Relaxed structures from a DFT study of these cases:
- the reaction Zr(CF3COO)2* + F* + CF3COOH(g) → Zr(CF3COO)3* + HF(g) at a top Zr atom (originally bonded to 6 F) on β-ZrF4(100)
- the reaction Zr(CF3COO)3* + F* → Zr vacancy + ZrF(CF3COO)3(g) at a top Zr atom (originally bonded to 6 F) on β-ZrF4(100)
- the reaction Zr* + 4 F* → Zr vacancy + ZrF4(g) at a top Zr atom (originally bonded to 6 F) on β-ZrF4(100)
- the reaction Zr* + 4 F* + 3 CF3COOH(g) → Zr vacancy + ZrF(CF3COO)3(g) + 3 HF(g) at a top Zr atom (originally bonded to 6 F) on β-ZrF4(100)
- the etch reaction ZrF4(s) + 3 CF3COOH(g) → ZrF(CF3COO)3(g) + 3 HF(g) of bulk ZrF4 (C2/c)
- a top Zr atom (originally bonded to 6 F) carrying 2 CF3COO (the surface has 2 F fewer) on β-ZrF4(100)
- a top Zr atom (originally bonded to 6 F) carrying 3 CF3COO (the surface has 3 F fewer) on β-ZrF4(100)

They can include metastable forms and reference structures, such as a clean host or a free molecule. Learned potentials proposed many of the starting structures, and made any amorphous part.

A slab (C6F134O6Zr32), relaxed in r2SCAN+rVV10 with the first 54 atoms held:
178
Lattice="12.5928 0 0 3.1541 12.1914 0 0 0 32.5" pbc="T T F"
F 8.293 0.229 6.013
F 3.203 1.425 6
F 3.574 6.325 6.014
F 11.076 7.521 6
F 10.513 4.226 6.604
F 6.764 6.041 6.618
F 5.794 10.322 6.604
F 14.638 12.137 6.618
F 1.495 4.386 6.896
F 9.369 10.482 6.896
F 5.878 0.895 7.079
F 13.751 6.991 7.079
F 4.005 3.724 7.285
F 11.879 9.819 7.285
Zr 4.113 1.719 7.613
Zr 2.83 5.574 7.57
Zr 11.987 7.815 7.613
Zr 10.704 11.67 7.57
F 10.845 2.102 8.087
F 6.126 8.197 8.088
F 8.74 5.354 8.188
F 4.021 11.45 8.188
F 11.486 5.972 8.32
F 6.767 12.068 8.32
F 4.787 5.819 8.4
F 12.66 11.915 8.4
Zr 11.532 0.152 8.48
Zr 10.416 4.125 8.471
Zr 6.812 6.248 8.48
Zr 5.697 10.221 8.471
F 7.436 0.999 9.049
F 2.662 2.151 9
F 2.717 7.094 9.049
F 10.536 8.247 9.001
F 0.376 1.393 9.327
F 5.309 2.244 9.284
F 8.855 3.015 9.265
F 12.305 3.808 9.312
F 6.688 4.335 9.289
F 8.249 7.488 9.327
F 13.182 8.34 9.285
F 4.135 9.111 9.265
F 7.586 9.904 9.312
F 14.561 10.431 9.289
F 2.225 4.56 9.396
F 10.1 10.656 9.396
F 10.72 0.757 10.428
Zr 7.088 2.545 10.386
Zr 1.327 2.974 10.4
F 10.132 5.055 10.414
F 6.001 6.853 10.428
Zr 2.369 8.641 10.386
Zr 9.201 9.069 10.4
F 5.413 11.15 10.414
F 6.182 0.962 11.441
F 14.069 7.065 11.45
F 9.722 7.285 11.448
F 10.985 9.436 11.447
F 3.317 10.145 11.443
F 1.843 1.209 11.464
F 8.634 1.64 11.507
F 3.115 3.364 11.475
F 8.031 4.047 11.476
F 3.927 7.739 11.489
F 13.495 9.597 11.543
F 8.657 10.734 11.539
F 12.278 2.462 11.558
F 5.621 3.468 11.553
F 13.426 4.633 11.569
F 7.583 8.537 11.576
F 12.219 0.09 12.324
Zr 9.394 5.396 12.342
Zr 4.665 11.481 12.333
Zr 10.615 1.465 12.364
F 10.295 3.486 12.382
F 7.502 6.184 12.376
Zr 5.892 7.561 12.38
F 5.603 9.583 12.359
F 5.098 5.678 12.754
F 11.397 5.676 12.786
F 6.669 11.797 12.788
F 12.962 11.806 12.782
Zr 12.165 9.913 13.13
F 10.565 11.291 13.055
F 4.617 1.791 13.225
Zr 4.288 3.819 13.154
F 2.705 5.215 13.185
Zr 13.401 6.008 13.21
F 12.445 7.89 13.16
Zr 8.681 12.075 13.157
F 6.941 1.264 13.934
F 2.178 7.449 13.903
F 10.48 8.971 13.948
F 3.909 10.381 13.944
F 1.485 0.606 13.995
F 9.337 1.835 14.023
F 2.609 2.845 13.952
F 6.245 3.656 14.025
F 13.085 4.068 14.043
F 9.406 6.746 13.968
F 4.596 7.884 13.98
F 8.35 10.148 14.044
F 11.835 1.809 14.061
F 8.668 4.336 14.057
F 7.122 7.938 14.099
F 14.032 9.799 14.067
F 4.992 0.15 15.139
Zr 0.995 2.309 15.118
Zr 7.79 2.733 15.075
F 4.181 4.526 15.122
Zr 8.899 8.409 15.136
Zr 3.073 8.855 15.119
F 11.9 10.705 15.083
F 12.835 6.327 15.163
F 2.76 1.485 16.099
F 3.416 6.995 16.132
F 10.701 7.644 16.122
F 4.84 9.183 16.146
F 8.232 0.94 16.182
F 6.083 2.198 16.223
F 12.087 3.148 16.232
F 13.927 8.442 16.244
F 2.789 10.582 16.221
F 9.451 3.156 16.319
F 1.904 3.821 16.296
F 8.268 6.783 16.272
F 9.745 9.996 16.278
F 0.384 0.795 16.436
F 7.297 4.303 16.391
F 7.432 9.115 16.464
Zr 3.36 5.126 17.04
Zr 11.243 11.242 16.985
F 13.281 11.546 16.953
Zr 4.52 1.101 17.064
F 5.409 5.795 17.131
F 6.739 11.456 17.15
F 11.652 5.318 17.346
Zr 12.441 7.29 17.271
F 4.142 3.209 17.412
F 14.086 5.974 17.431
F 9.422 12.139 17.511
F 11.921 9.422 17.553
F 10.899 1.491 17.677
Zr 10.765 3.543 17.857
Zr 7.312 5.745 17.85
Zr 5.973 9.587 17.942
Zr 15.108 11.839 17.9
F 9.234 5.086 18.092
F 4.442 11.037 18.163
F 7.025 7.626 18.46
F 4.586 8.448 18.644
O 14.681 9.944 18.66
F 11.277 7.284 18.778
F 4.283 1.106 18.928
F 3.562 5.355 18.891
O 13.759 7.937 18.938
O 12.556 3.204 18.987
O 11.608 11.825 18.968
O 0.412 1.011 19.225
C 14.448 8.896 19.307
F 6.846 4.777 19.392
C 13.104 2.213 19.535
F 9.884 3.025 19.469
F 6.872 10.121 19.511
O 13.741 12.107 19.631
C 12.515 12.127 19.798
F 2.493 3.257 20.231
C 1.461 2.556 20.711
C 2.41 8.836 20.751
F 3.391 9.719 20.932
F 7.816 1.181 21.086
F 2.84 7.626 21.065
C 8.839 0.341 21.199
F 1.913 1.464 21.305
F 13.405 3.306 21.605
F 13.989 9.168 21.576
F 11.575 11.423 21.825
F 9.796 0.906 21.922

A slab (C6F134O6Zr32), relaxed in r2SCAN+rVV10 with the first 54 atoms held:
178
Lattice="12.5928 0 0 3.1541 12.1914 0 0 0 32.5" pbc="T T F"
F 8.293 0.229 6.013
F 3.203 1.425 6
F 3.574 6.325 6.014
F 11.076 7.521 6
F 10.513 4.226 6.604
F 6.764 6.041 6.618
F 5.794 10.322 6.604
F 14.638 12.137 6.618
F 1.495 4.386 6.896
F 9.369 10.482 6.896
F 5.878 0.895 7.079
F 13.751 6.991 7.079
F 4.005 3.724 7.285
F 11.879 9.819 7.285
Zr 4.113 1.719 7.613
Zr 2.83 5.574 7.57
Zr 11.987 7.815 7.613
Zr 10.704 11.67 7.57
F 10.845 2.102 8.087
F 6.126 8.197 8.088
F 8.74 5.354 8.188
F 4.021 11.45 8.188
F 11.486 5.972 8.32
F 6.767 12.068 8.32
F 4.787 5.819 8.4
F 12.66 11.915 8.4
Zr 11.532 0.152 8.48
Zr 10.416 4.125 8.471
Zr 6.812 6.248 8.48
Zr 5.697 10.221 8.471
F 7.436 0.999 9.049
F 2.662 2.151 9
F 2.717 7.094 9.049
F 10.536 8.247 9.001
F 0.376 1.393 9.327
F 5.309 2.244 9.284
F 8.855 3.015 9.265
F 12.305 3.808 9.312
F 6.688 4.335 9.289
F 8.249 7.488 9.327
F 13.182 8.34 9.285
F 4.135 9.111 9.265
F 7.586 9.904 9.312
F 14.561 10.431 9.289
F 2.225 4.56 9.396
F 10.1 10.656 9.396
F 10.72 0.757 10.428
Zr 7.088 2.545 10.386
Zr 1.327 2.974 10.4
F 10.132 5.055 10.414
F 6.001 6.853 10.428
Zr 2.369 8.641 10.386
Zr 9.201 9.069 10.4
F 5.413 11.15 10.414
F 6.195 0.95 11.429
F 9.722 7.285 11.444
F 1.832 1.198 11.457
F 8.637 1.644 11.503
F 3.099 3.336 11.492
F 8.029 4.052 11.471
F 14.092 7.066 11.469
F 3.926 7.735 11.477
F 10.965 9.438 11.485
F 13.48 9.596 11.526
F 3.308 10.143 11.461
F 8.667 10.742 11.53
F 12.279 2.462 11.557
F 5.622 3.464 11.561
F 13.402 4.644 11.553
F 7.579 8.544 11.571
F 12.214 0.09 12.349
Zr 9.39 5.397 12.337
Zr 4.665 11.482 12.344
Zr 10.619 1.466 12.368
F 10.293 3.489 12.38
F 7.502 6.193 12.371
Zr 5.882 7.561 12.373
F 5.589 9.581 12.355
F 5.105 5.677 12.752
F 11.391 5.676 12.79
F 6.671 11.783 12.786
F 12.958 11.799 12.774
F 2.707 5.203 13.107
F 12.476 7.879 13.142
Zr 12.184 9.903 13.144
F 10.562 11.265 13.128
Zr 8.685 12.08 13.144
F 4.608 1.788 13.188
Zr 4.283 3.821 13.17
Zr 13.404 5.988 13.198
F 6.944 1.287 13.898
F 1.499 0.638 13.986
F 9.341 1.836 14.01
F 8.643 4.341 14.044
F 9.393 6.756 13.961
F 2.151 7.344 14.047
F 4.553 7.888 13.959
F 10.551 8.927 14.04
F 14.095 9.747 14.024
F 8.364 10.123 14.008
F 3.942 10.41 13.992
F 11.839 1.845 14.065
F 2.652 2.856 14.054
F 6.214 3.664 14.06
F 13.125 4.076 14.058
F 7.083 7.96 14.084
F 4.975 0.162 15.104
Zr 7.795 2.733 15.071
F 4.147 4.631 15.11
Zr 8.861 8.412 15.124
F 12.016 10.686 15.093
Zr 0.981 2.285 15.174
F 12.693 6.309 15.155
Zr 3.103 8.864 15.16
F 4.907 9.167 16.137
F 8.275 0.929 16.151
F 2.705 1.464 16.186
F 6.113 2.175 16.196
F 8.106 6.768 16.19
F 3.458 7.06 16.232
F 13.876 8.423 16.233
F 9.775 10.017 16.209
F 9.464 3.182 16.273
F 12.098 3.188 16.281
F 1.878 3.853 16.342
F 10.512 7.558 16.268
F 2.772 10.493 16.327
F 0.306 0.766 16.403
F 7.283 4.275 16.431
F 7.477 9.145 16.474
Zr 11.275 11.234 16.977
Zr 4.546 1.117 17.053
Zr 3.331 5.136 17.057
Zr 12.404 7.284 17.107
F 6.829 11.467 17.146
F 13.302 11.528 17.059
F 5.352 5.76 17.238
F 4.166 3.211 17.324
F 11.572 5.38 17.4
F 14.096 6.102 17.434
F 9.456 12.139 17.439
F 11.85 9.335 17.496
F 10.927 1.512 17.714
Zr 10.709 3.547 17.871
Zr 7.29 5.751 17.859
Zr 6.012 9.642 17.943
F 4.531 11.119 17.996
F 9.227 5.177 18.077
Zr 15.138 11.837 18.064
F 7.01 7.642 18.438
F 4.612 8.583 18.73
O 14.505 9.788 18.667
F 4.461 1.135 18.922
F 3.401 5.121 18.93
F 12.247 7.304 18.982
O 11.529 11.736 18.973
O 12.379 3.315 19.126
O 0.508 1.185 19.18
F 9.6 2.995 19.323
F 6.873 4.835 19.445
F 6.976 10.146 19.483
C 13.064 2.358 19.584
O 10.459 0.045 19.664
C 9.235 0.007 19.79
C 15.128 9.855 19.769
F 2.34 7.517 20.107
O 3.147 10.897 20.079
F 2.674 2.573 20.374
F 7.57 1.313 20.847
C 1.407 2.694 20.774
C 2.442 8.677 20.75
C 8.621 0.541 21.108
F 1.207 3.931 21.213
F 13.922 8.853 21.488
F 3.489 8.64 21.563
F 9.51 1.227 21.81
F 1.183 1.835 21.767
F 11.367 11.681 21.833

A slab (C6F134O6Zr32), relaxed in r2SCAN+rVV10 with the first 54 atoms held:
178
Lattice="12.5928 0 0 3.1541 12.1914 0 0 0 32.5" pbc="T T F"
F 8.293 0.229 6.013
F 3.203 1.425 6
F 3.574 6.325 6.014
F 11.076 7.521 6
F 10.513 4.226 6.604
F 6.764 6.041 6.618
F 5.794 10.322 6.604
F 14.638 12.137 6.618
F 1.495 4.386 6.896
F 9.369 10.482 6.896
F 5.878 0.895 7.079
F 13.751 6.991 7.079
F 4.005 3.724 7.285
F 11.879 9.819 7.285
Zr 4.113 1.719 7.613
Zr 2.83 5.574 7.57
Zr 11.987 7.815 7.613
Zr 10.704 11.67 7.57
F 10.845 2.102 8.087
F 6.126 8.197 8.088
F 8.74 5.354 8.188
F 4.021 11.45 8.188
F 11.486 5.972 8.32
F 6.767 12.068 8.32
F 4.787 5.819 8.4
F 12.66 11.915 8.4
Zr 11.532 0.152 8.48
Zr 10.416 4.125 8.471
Zr 6.812 6.248 8.48
Zr 5.697 10.221 8.471
F 7.436 0.999 9.049
F 2.662 2.151 9
F 2.717 7.094 9.049
F 10.536 8.247 9.001
F 0.376 1.393 9.327
F 5.309 2.244 9.284
F 8.855 3.015 9.265
F 12.305 3.808 9.312
F 6.688 4.335 9.289
F 8.249 7.488 9.327
F 13.182 8.34 9.285
F 4.135 9.111 9.265
F 7.586 9.904 9.312
F 14.561 10.431 9.289
F 2.225 4.56 9.396
F 10.1 10.656 9.396
F 10.72 0.757 10.428
Zr 7.088 2.545 10.386
Zr 1.327 2.974 10.4
F 10.132 5.055 10.414
F 6.001 6.853 10.428
Zr 2.369 8.641 10.386
Zr 9.201 9.069 10.4
F 5.413 11.15 10.414
F 6.181 0.956 11.443
F 1.849 1.203 11.431
F 14.058 7.065 11.437
F 8.629 1.64 11.501
F 3.123 3.368 11.468
F 8.033 4.049 11.475
F 9.713 7.286 11.457
F 3.927 7.734 11.493
F 10.971 9.446 11.468
F 13.489 9.583 11.548
F 3.313 10.138 11.457
F 8.658 10.736 11.545
F 12.281 2.46 11.567
F 5.624 3.467 11.554
F 13.432 4.64 11.55
F 7.578 8.544 11.579
F 12.204 0.085 12.323
Zr 4.658 11.48 12.321
Zr 10.604 1.462 12.361
F 10.293 3.485 12.393
Zr 9.395 5.392 12.351
F 7.507 6.187 12.378
Zr 5.896 7.561 12.384
F 5.593 9.58 12.366
F 5.107 5.68 12.763
F 11.401 5.692 12.766
F 6.666 11.787 12.783
F 12.946 11.805 12.764
F 10.558 11.289 13.102
F 4.607 1.786 13.22
Zr 4.295 3.821 13.152
F 2.717 5.223 13.18
Zr 13.41 6.015 13.188
F 12.452 7.903 13.194
Zr 12.169 9.92 13.167
Zr 8.673 12.069 13.153
F 1.485 0.659 13.896
F 6.908 1.254 13.939
F 2.604 2.871 13.918
F 2.203 7.459 13.871
F 10.453 8.974 13.941
F 9.303 1.81 14.017
F 6.243 3.659 14.026
F 13.083 4.059 13.982
F 9.409 6.726 13.998
F 4.608 7.888 13.992
F 14.089 9.826 14.027
F 3.937 10.421 13.987
F 11.797 1.823 14.064
F 8.653 4.321 14.062
F 7.14 7.919 14.117
F 8.336 10.158 14.075
Zr 0.983 2.316 15.059
Zr 7.776 2.712 15.091
F 4.186 4.516 15.143
F 12.869 6.299 15.129
Zr 3.066 8.863 15.107
F 11.966 10.65 15.121
F 4.919 0.161 15.154
Zr 8.913 8.4 15.153
F 2.768 1.447 15.943
F 10.702 7.714 16.11
F 13.897 8.413 16.147
F 4.841 9.192 16.135
F 0.408 0.683 16.221
F 8.135 0.911 16.207
F 5.999 2.185 16.17
F 12.149 3.279 16.189
F 3.398 6.979 16.16
F 9.427 3.112 16.309
F 1.95 3.771 16.282
F 9.703 10.054 16.306
F 15.296 10.508 16.318
F 7.274 4.273 16.433
F 8.343 6.741 16.366
F 7.43 9.041 16.483
Zr 4.428 1.06 16.999
Zr 3.337 5.101 17.046
F 11.386 5.443 17.082
Zr 11.219 11.241 17.091
F 6.738 11.38 17.122
F 5.394 5.759 17.224
Zr 12.451 7.296 17.241
F 13.245 11.665 17.152
F 4.159 3.134 17.431
F 14.023 5.915 17.417
F 11.186 1.583 17.477
F 11.927 9.381 17.523
F 6.094 0.039 17.618
Zr 10.864 3.586 17.815
Zr 7.323 5.691 17.895
Zr 5.965 9.48 17.935
Zr 15.205 11.926 17.905
F 4.436 10.896 18.16
F 9.189 4.867 18.291
F 7.052 7.587 18.508
F 4.578 8.313 18.583
O 0.983 1.069 18.802
O 3.227 1.151 18.758
F 11.449 7.187 18.849
O 13.898 8.058 18.784
F 3.453 5.165 18.916
O 14.623 10.179 18.887
F 11.353 11.614 18.944
F 12.343 3.769 18.98
C 2.111 1.094 19.332
C 14.497 8.999 19.313
O 9.944 2.479 19.44
F 6.783 4.814 19.467
F 6.757 10.15 19.522
O 10.971 0.465 19.68
C 10.171 1.369 19.997
C 2.509 8.741 20.717
C 2.125 1.094 20.881
F 2.894 7.482 20.862
F 3.547 9.547 20.953
F 8.095 1.526 21.138
F 1.39 0.068 21.322
C 9.359 1.136 21.298
F 1.573 2.231 21.315
F 3.352 0.992 21.37
F 14.15 9.01 21.625
F 12.535 12.056 21.668
F 9.913 1.877 22.271

A slab (C6F134O6Zr32), relaxed in r2SCAN+rVV10 with the first 54 atoms held:
178
Lattice="12.5928 0 0 3.1541 12.1914 0 0 0 32.5" pbc="T T F"
F 8.293 0.229 6.013
F 3.203 1.425 6
F 3.574 6.325 6.014
F 11.076 7.521 6
F 10.513 4.226 6.604
F 6.764 6.041 6.618
F 5.794 10.322 6.604
F 14.638 12.137 6.618
F 1.495 4.386 6.896
F 9.369 10.482 6.896
F 5.878 0.895 7.079
F 13.751 6.991 7.079
F 4.005 3.724 7.285
F 11.879 9.819 7.285
Zr 4.113 1.719 7.613
Zr 2.83 5.574 7.57
Zr 11.987 7.815 7.613
Zr 10.704 11.67 7.57
F 10.845 2.102 8.087
F 6.126 8.197 8.088
F 8.74 5.354 8.188
F 4.021 11.45 8.188
F 11.486 5.972 8.32
F 6.767 12.068 8.32
F 4.787 5.819 8.4
F 12.66 11.915 8.4
Zr 11.532 0.152 8.48
Zr 10.416 4.125 8.471
Zr 6.812 6.248 8.48
Zr 5.697 10.221 8.471
F 7.436 0.999 9.049
F 2.662 2.151 9
F 2.717 7.094 9.049
F 10.536 8.247 9.001
F 0.376 1.393 9.327
F 5.309 2.244 9.284
F 8.855 3.015 9.265
F 12.305 3.808 9.312
F 6.688 4.335 9.289
F 8.249 7.488 9.327
F 13.182 8.34 9.285
F 4.135 9.111 9.265
F 7.586 9.904 9.312
F 14.561 10.431 9.289
F 2.225 4.56 9.396
F 10.1 10.656 9.396
F 10.72 0.757 10.428
Zr 7.088 2.545 10.386
Zr 1.327 2.974 10.4
F 10.132 5.055 10.414
F 6.001 6.853 10.428
Zr 2.369 8.641 10.386
Zr 9.201 9.069 10.4
F 5.413 11.15 10.414
F 6.171 0.979 11.436
F 14.076 7.024 11.395
F 9.693 7.266 11.443
F 3.327 10.154 11.434
F 1.847 1.206 11.465
F 8.631 1.63 11.502
F 3.107 3.383 11.465
F 5.61 3.486 11.535
F 8.028 4.045 11.474
F 3.92 7.74 11.504
F 10.962 9.382 11.496
F 8.612 10.751 11.492
F 12.284 2.465 11.562
F 13.415 4.641 11.553
F 7.567 8.539 11.565
F 13.541 9.562 11.633
F 12.223 0.097 12.328
Zr 4.663 11.48 12.335
Zr 10.606 1.462 12.359
F 10.288 3.479 12.372
Zr 9.383 5.389 12.351
F 7.488 6.177 12.383
Zr 5.896 7.559 12.379
F 5.59 9.588 12.38
F 5.09 5.687 12.801
F 11.391 5.663 12.798
F 6.659 11.79 12.798
F 12.996 11.783 12.766
F 10.554 11.27 12.919
Zr 13.408 6.022 13.13
F 12.433 7.876 13.102
Zr 8.684 12.059 13.139
F 4.615 1.786 13.22
Zr 4.295 3.802 13.15
F 2.707 5.231 13.214
Zr 12.145 9.94 13.21
F 2.157 7.52 13.836
F 6.946 1.202 13.942
F 2.55 2.824 13.875
F 1.46 0.576 14.006
F 9.331 1.811 14.007
F 6.274 3.636 13.985
F 13.084 4.119 14.044
F 9.401 6.779 13.958
F 4.619 7.921 14.01
F 8.418 10.095 13.966
F 3.851 10.354 13.969
F 11.826 1.838 14.057
F 8.665 4.34 14.056
F 7.108 7.961 14.077
F 10.601 8.944 14.148
F 13.9 9.749 14.32
F 11.778 11.028 15.002
F 4.94 0.102 15.096
Zr 0.979 2.321 15.092
Zr 7.789 2.691 15.087
F 4.171 4.34 15.133
F 12.844 6.38 15.126
Zr 3.089 8.81 15.139
Zr 8.871 8.406 15.165
F 3.403 6.758 15.885
F 2.755 1.487 16.048
F 5.971 2.215 16.102
F 9.516 3.245 16.217
F 12.103 3.236 16.228
F 8.066 6.764 16.212
F 8.211 1.055 16.274
F 1.884 3.799 16.302
F 10.453 7.429 16.301
F 9.658 9.989 16.251
F 2.862 10.545 16.299
F 0.364 0.827 16.418
F 4.724 8.905 16.421
F 7.348 9.115 16.43
F 7.296 4.178 16.502
F 14.258 8.297 16.548
F 12.064 9.227 16.633
Zr 4.51 1.102 17.021
Zr 3.346 5.076 17.024
F 5.392 5.715 16.997
Zr 12.444 7.282 17.029
F 6.758 11.403 17.047
Zr 11.22 11.197 17.098
F 13.306 11.328 17.118
F 6.212 0.001 17.462
F 4.121 3.185 17.48
F 11.58 5.414 17.506
F 14.098 5.986 17.477
F 10.886 1.497 17.582
Zr 10.732 3.56 17.816
Zr 7.233 5.739 17.827
Zr 6.008 9.701 17.941
Zr 15.124 11.873 17.922
F 9.165 5.12 18.088
F 4.568 11.201 18.098
F 6.72 7.639 18.372
F 10.847 10.132 18.622
O 8.552 0.322 18.815
F 3.667 5.475 18.839
F 4.115 1.016 18.864
F 12.303 7.63 18.865
O 12.515 3.246 18.963
O 15.089 9.981 19.002
O 0.43 1.072 19.206
O 4.438 8.845 19.151
F 9.853 3.027 19.418
C 13.103 2.278 19.503
F 6.759 4.922 19.451
C 3.271 9.136 19.502
F 7.021 10.096 19.468
O 13.789 12.137 19.59
C 9.435 0.319 19.69
F 2.538 3.296 20.074
F 2.061 7.248 20.218
C 1.498 2.662 20.633
C 2.701 8.319 20.695
C 9.013 0.765 21.111
F 7.967 1.58 21.08
F 1.937 1.594 21.28
F 14.435 9.057 21.392
F 0.908 3.488 21.496
F 3.678 7.914 21.499
F 10.017 1.365 21.751
F 11.831 11.854 21.8
